Relaxed point defects in ZnGa5Zr2 (I4/mmm)

Each is one defect in a periodic cell, named by the atoms that it adds and removes. Nearby atoms may have rearranged, and its site needn't be the most stable one. Unless it was free, the lattice is the bulk crystal's, which may come from another functional.

One interstitial H atom (Ga20HZn4Zr8), relaxed in r2SCAN with the lattice free:
33
Lattice="5.7738 5.7738 0 -5.7928 0.019 -8.0595 -23.1721 0.077 -16.1184" pbc="T T T"
Ga -21.737 4.425 -22.162
Ga -23.214 0.128 -20.165
Ga -18.848 1.535 -18.149
Ga -21.719 1.582 -18.14
Ga -18.894 4.406 -18.14
Ga -16.144 4.606 -17.982
Zr -20.288 0.091 -16.123
Zn -17.39 0.078 -16.14
Zr -17.403 2.976 -16.123
Ga -14.508 2.97 -16.143
Ga -10.211 4.447 -14.162
Ga -18.793 1.48 -14.137
Ga -15.92 1.533 -14.098
Ga -13.056 1.518 -14.069
Ga -13.071 4.382 -14.098
Ga -11.604 0.066 -12.101
Zn -14.478 2.939 -12.082
Zr -11.526 2.982 -12.063
Zr -8.746 5.761 -12.063
H -9.689 3.924 -11.508
Ga -10.163 1.474 -10.06
Ga -7.262 1.497 -10.077
Ga -7.238 4.399 -10.06
Ga -4.381 4.39 -10.072
Zr -8.702 0.057 -8.061
Zr -5.821 2.937 -8.061
Ga -2.916 2.925 -8.057
Zn -5.835 0.07 -7.975
Ga -4.367 1.48 -6.054
Ga -1.471 4.376 -6.054
Zn -2.794 2.803 -4.216
Zr -2.916 0.015 -4.035
Zr -0.006 2.925 -4.035
